Relaxed surfaces of Ga2SnTe (I-42d)

Miller indices refer to the conventional cell with roughly a = 6.1 Å, c = 12.3 Å. A slab's termination, or an adsorbate's site, needn't be the most stable one. Unless it was free, the lattice is the bulk crystal's, which may come from another functional.

A (102) slab (20 Ga, 10 Sn and 10 Te atoms), relaxed in LDA:
40
Lattice="6.103 0 0 0 17.3172 0 0 0 23.0848" pbc="T T F"
Sn 3.29 6.52 6.687
Sn 3.247 10.898 6.696
Te 3.068 2.129 7.2
Te 3.044 15.178 7.19
Ga 2.041 8.733 7.57
Ga 1.802 12.826 7.717
Ga 1.978 4.528 7.754
Ga 1.73 17.29 7.933
Ga 4.376 10.868 9.093
Ga 4.28 6.521 9.153
Te 6.001 8.667 9.263
Te 5.97 4.329 9.41
Sn 5.927 12.948 9.359
Ga 4.519 15.124 9.428
Ga 4.412 2.145 9.537
Sn 5.863 0.011 9.556
Sn 2.961 6.505 11.4
Ga 1.526 4.343 11.542
Ga 1.409 8.594 11.501
Te 2.915 10.846 11.462
Ga 1.261 13.002 11.542
Ga 1.409 0.092 11.584
Te 2.915 15.158 11.623
Sn 2.961 2.181 11.684
Ga 4.412 6.541 13.548
Sn 5.863 8.675 13.528
Te 5.97 4.357 13.675
Ga 4.519 10.88 13.657
Sn 5.927 13.055 13.726
Te 6.001 0.019 13.822
Ga 4.28 2.165 13.932
Ga 4.376 15.135 13.992
Ga 1.73 8.713 15.152
Ga 1.978 4.158 15.331
Ga 1.802 13.177 15.368
Ga 2.041 17.27 15.514
Te 3.068 6.558 15.885
Te 3.044 10.825 15.895
Sn 3.29 2.166 16.398
Sn 3.247 15.105 16.389

A (110) slab (12 Ga, 6 Sn and 6 Te atoms), relaxed in LDA:
24
Lattice="7.5065 0 0 -2.5446 7.0621 0 0 0 25.2146" pbc="T T F"
Sn 2.748 3.508 6.67
Te 4.914 7.035 7.23
Ga 0.533 2.526 7.728
Ga 2.562 5.871 7.797
Ga 3.526 2.666 9.076
Te 6.135 3.562 9.318
Sn 3.623 0.09 9.477
Ga -1.354 6.258 9.474
Te 2.387 3.623 11.399
Sn 7.421 0.026 11.57
Ga -0.12 2.628 11.556
Ga 2.389 6.344 11.57
Ga 3.662 2.813 13.645
Sn 6.149 3.557 13.644
Ga -1.393 6.159 13.659
Te 3.659 0.092 13.816
Ga -0.081 2.727 15.741
Sn 2.351 3.621 15.737
Te 7.407 0.031 15.897
Ga 2.254 6.197 16.138
Ga 3.834 2.34 17.418
Ga -0.74 6.057 17.487
Te 6.187 3.504 17.985
Sn 1.476 7.039 18.544

A (211) slab (16 Ga, 8 Sn and 8 Te atoms), relaxed in LDA with the first 13 atoms held:
32
Lattice="7.5065 0 0 0.0636 11.4384 0 0 0 24.5143" pbc="T T F"
Ga 0.09 7.275 10.182
Te 1.272 2.456 10.47
Ga 6.24 3.301 10.894
Te 0.064 9.81 11.137
Ga 5.031 10.711 11.425
Sn 6.298 5.726 11.803
Ga 3.843 6.516 12.046
Sn 5.026 1.642 12.469
Ga 2.571 2.377 12.847
Te 3.817 8.996 13.135
Ga 1.278 9.841 13.558
Te 2.545 4.912 13.801
Ga 7.512 5.812 14.089
Sn 7.479 10.75 6.909
Te 6.598 8.054 7.763
Ga 5.428 0.596 8.045
Te 5.28 3.225 8.345
Ga 4.175 8.357 8.616
Sn 3.599 10.761 9.22
Ga 1.088 11.417 9.252
Ga 3.035 4.099 9.368
Sn 2.601 6.629 9.733
Sn 1.305 0.844 14.56
Ga 6.347 1.64 14.715
Sn 7.375 8.251 15.109
Ga 4.819 8.822 15.704
Te 6.524 4.048 15.833
Ga 3.246 1.944 16.018
Ga 3.892 4.493 16.188
Te 5.074 0.063 16.525
Ga 1.822 7.636 16.666
Sn 4.092 6.876 17.589

A (116) slab (24 Ga, 12 Sn and 12 Te atoms), relaxed in LDA with the first 16 atoms held:
48
Lattice="8.631 0 0 0 14.3295 0 0 0 24.0224" pbc="T T F"
Sn 0 6.532 10.839
Te 4.315 6.532 10.839
Sn 2.158 13.696 10.839
Te 6.473 13.696 10.839
Ga 2.231 1.909 11.333
Ga 6.4 2.04 11.271
Ga 8.558 9.073 11.333
Ga 4.388 9.205 11.271
Te 0 2.633 12.689
Sn 4.315 2.633 12.689
Te 2.158 9.797 12.689
Sn 6.473 9.797 12.689
Ga 0.073 5.306 13.12
Ga 2.085 12.471 13.12
Ga 4.243 5.174 13.183
Ga 6.546 12.339 13.183
Sn 1.442 6.985 6.769
Sn 0.716 14.15 6.769
Te 7.145 7.157 7.094
Te 3.644 14.321 7.094
Ga 0.043 2.054 7.937
Ga 2.115 9.218 7.937
Ga 4.285 2.235 8.181
Ga 6.504 9.399 8.181
Sn 6.565 3.259 8.918
Sn 4.223 10.423 8.918
Te 2.089 3.414 9.039
Te 0.069 10.579 9.039
Ga 2.052 6.236 9.311
Ga 0.106 13.4 9.311
Ga 6.583 5.848 9.454
Ga 4.206 13.013 9.454
Te 6.488 5.906 14.497
Sn 2.21 6.025 14.522
Te 4.301 13.071 14.497
Sn 8.579 13.19 14.522
Ga 4.429 1.537 15.054
Ga 6.36 8.702 15.054
Ga 8.472 1.368 15.164
Ga 2.317 8.533 15.164
Ga 1.115 4.31 16.075
Ga 1.042 11.475 16.075
Ga 7.297 3.878 16.198
Ga 3.492 11.043 16.198
Te 2.125 1.912 16.404
Te 0.032 9.077 16.404
Sn 6.361 1.572 16.863
Sn 4.428 8.737 16.863

A (305) slab (28 Ga, 14 Sn and 14 Te atoms), relaxed in LDA with the first 22 atoms held:
56
Lattice="6.103 0 0 -3.0515 23.923 0 0 0 25.0524" pbc="T T F"
Te 3.052 20.45 10.47
Ga 1.526 18.228 10.745
Sn 3.052 16.138 10.861
Ga 1.629 13.983 11.057
Sn 3.052 11.827 11.253
Ga 1.526 9.737 11.369
Te 3.052 7.515 11.645
Ga 1.423 5.359 11.841
Te 3.052 3.204 12.037
Ga 1.526 0.982 12.312
Sn 0 22.815 12.428
Ga -1.423 20.659 12.624
Sn 0 18.504 12.82
Ga -1.526 16.414 12.936
Te 0 14.192 13.212
Ga 4.474 12.036 13.408
Te 0 9.881 13.603
Ga 4.577 7.659 13.879
Sn 0 5.569 13.995
Ga 4.68 3.413 14.191
Sn 0 1.258 14.387
Ga 1.526 23.091 14.503
Sn 3.358 2.83 7.301
Te 3.204 7.229 7.355
Sn 0.413 22.449 7.679
Ga 2.045 4.954 8.12
Ga 2.728 9.834 8.135
Ga 2.146 0.766 8.38
Te 0.182 18.08 8.408
Te 0.105 13.67 8.803
Ga -0.916 20.518 8.832
Sn 0.227 9.469 9.113
Ga -1.088 15.922 9.248
Ga 4.638 11.42 9.26
Ga 4.814 7.353 9.416
Ga 4.536 3.026 9.658
Sn -0.012 5.12 9.688
Te 0.009 0.837 10.096
Ga 1.321 22.618 10.176
Te 3.023 20.84 14.741
Ga 1.306 18.673 15.077
Te 3.066 16.55 15.172
Sn 2.802 12.294 15.506
Ga 1.375 14.463 15.573
Ga 1.93 5.805 15.836
Ga 1.332 10.139 15.875
Ga 1.965 1.351 16.002
Sn 3.147 8.22 16.005
Ga -0.972 20.674 16.418
Te 3.277 3.562 16.493
Te 0.171 23.126 16.842
Ga -0.91 16.467 16.925
Ga -1.273 12.289 17.07
Te -0.767 9.683 17.479
Sn 0.392 18.761 17.575
Sn 0.202 14.316 17.958

A (112) slab (12 Ga, 6 Sn and 6 Te atoms), relaxed in LDA with the first 8 atoms held:
24
Lattice="7.5065 0 0 0 8.631 0 0 0 22.2845" pbc="T T F"
Ga 2.539 4.243 10.671
Ga 6.292 6.546 10.671
Ga 2.455 0.073 10.79
Ga 6.208 2.085 10.79
Sn 0 0 11.613
Sn 3.753 2.158 11.613
Te 0 4.315 11.613
Te 3.753 6.473 11.613
Ga 5.187 0.239 6.628
Ga 1.434 1.919 6.628
Sn 2.677 3.98 8.035
Ga 5.232 4.504 7.966
Ga 1.478 6.285 7.966
Sn 6.43 6.809 8.035
Te 6.567 2.182 8.185
Te 2.814 8.607 8.185
Ga 7.334 0.175 14.24
Ga 3.581 1.982 14.24
Ga 0.008 4.325 14.312
Ga 3.761 6.463 14.312
Sn 4.93 4.148 14.655
Sn 1.177 6.64 14.655
Te 1.176 2.17 15.346
Te 4.929 8.618 15.346

A (211) slab (32 Ga, 16 Sn and 16 Te atoms), relaxed in LDA with the first 22 atoms held:
64
Lattice="11.4386 0 0 -0.0835 15.0128 0 0 0 24.9375" pbc="T T F"
Ga 3.294 1.285 10.894
Ga 3.252 8.791 10.894
Te 9.769 7.497 11.137
Te 9.727 15.004 11.137
Ga 10.697 2.535 11.425
Ga 10.655 10.041 11.425
Sn 5.719 1.24 11.803
Sn 5.678 8.747 11.803
Ga 6.495 3.7 12.046
Ga 6.454 11.206 12.046
Sn 1.628 2.49 12.469
Sn 1.586 9.996 12.469
Ga 2.349 4.949 12.847
Ga 2.307 12.455 12.847
Te 8.976 3.74 13.135
Te 8.934 11.246 13.135
Ga 9.807 6.283 13.558
Ga 9.765 13.789 13.558
Te 4.884 4.989 13.801
Te 4.843 12.496 13.801
Ga 5.812 0.027 14.089
Ga 5.771 7.533 14.089
Sn 10.801 0.196 6.965
Te 8.091 1.088 7.748
Te 7.492 8.46 7.653
Ga 0.655 2.183 8.106
Te 3.28 2.285 8.359
Te 3.203 9.72 8.363
Ga 8.39 3.519 8.61
Ga 0.596 9.163 8.606
Ga 8.051 10.736 8.568
Sn 10.809 4.151 9.14
Sn 10.521 11.244 9.066
Ga 0.063 6.726 9.217
Ga 11.235 13.812 9.183
Ga 4.151 4.539 9.353
Ga 4.019 12.019 9.385
Sn 6.57 12.51 9.744
Sn 6.651 5.026 9.785
Ga 7.329 0.042 10.104
Ga 7.207 7.579 10.058
Te 2.462 6.247 10.447
Te 2.285 13.773 10.365
Sn 0.853 6.28 14.544
Sn 0.711 13.712 14.46
Ga 1.527 1.15 14.708
Ga 1.727 8.758 14.76
Sn 8.217 0.109 15.129
Sn 8.217 7.672 15.099
Ga 8.775 2.663 15.679
Ga 8.981 10.184 15.685
Te 3.933 0.748 15.892
Ga 1.835 4.228 15.948
Te 4.114 8.747 15.889
Ga 4.383 3.568 16.211
Ga 4.931 11.319 16.246
Te -0.008 2.408 16.542
Ga 1.479 12.22 16.452
Ga 7.573 5.671 16.589
Te 0.118 9.968 16.559
Ga 7.725 13.12 16.718
Sn 6.816 3.39 17.526
Sn 7.232 10.799 17.618
Sn 3.565 13.208 17.695

A (111) slab (24 Ga, 12 Sn and 12 Te atoms), relaxed in LDA with the first 19 atoms held:
48
Lattice="8.631 0 0 -4.3155 13.02 0 0 0 26.0545" pbc="T T F"
Sn 2.158 2.182 10.771
Te 6.473 2.182 10.771
Ga 2.085 10.165 11.212
Ga -2.085 10.117 11.349
Sn 0 11.59 11.789
Te 4.315 11.59 11.789
Ga 4.388 6.553 12.229
Ga -0.073 6.504 12.367
Sn -2.158 7.977 12.807
Te 2.158 7.977 12.807
Ga 2.085 2.94 13.247
Ga 6.546 2.892 13.385
Sn 0 4.364 13.825
Te 4.315 4.364 13.825
Ga 0.073 12.347 14.265
Ga 4.243 12.299 14.403
Te 2.158 0.752 14.843
Sn 6.473 0.752 14.843
Ga -2.231 8.735 15.283
Sn -0.195 0.68 7.473
Ga -0.145 7.737 7.616
Te 4.361 0.126 7.778
Ga 2.392 11.779 7.991
Ga -2.439 12.121 7.997
Ga 6.793 4.057 8.597
Sn 1.858 9.341 8.714
Te -2.186 9.536 8.731
Ga 4.145 8.14 8.935
Sn 4.77 5.719 9.705
Ga 2.413 4.612 9.839
Te 0.071 5.869 9.793
Ga 0.032 0.753 10.14
Ga 4.273 0.722 10.36
Ga 2.25 8.735 15.425
Te -0.018 10.172 15.914
Sn 4.351 10.176 15.912
Ga -0.256 4.984 16.365
Ga 4.298 5.204 16.4
Sn 1.941 6.345 16.378
Te 6.418 6.648 17.024
Sn 4.39 2.781 17.349
Ga 6.63 1.494 17.359
Ga 2.125 1.437 17.48
Te 0.021 3.005 18.093
Ga 4.556 11.533 18.087
Ga -0.188 11.763 18.082
Te 2.222 12.444 19.013
Sn -2.206 12.698 19.505
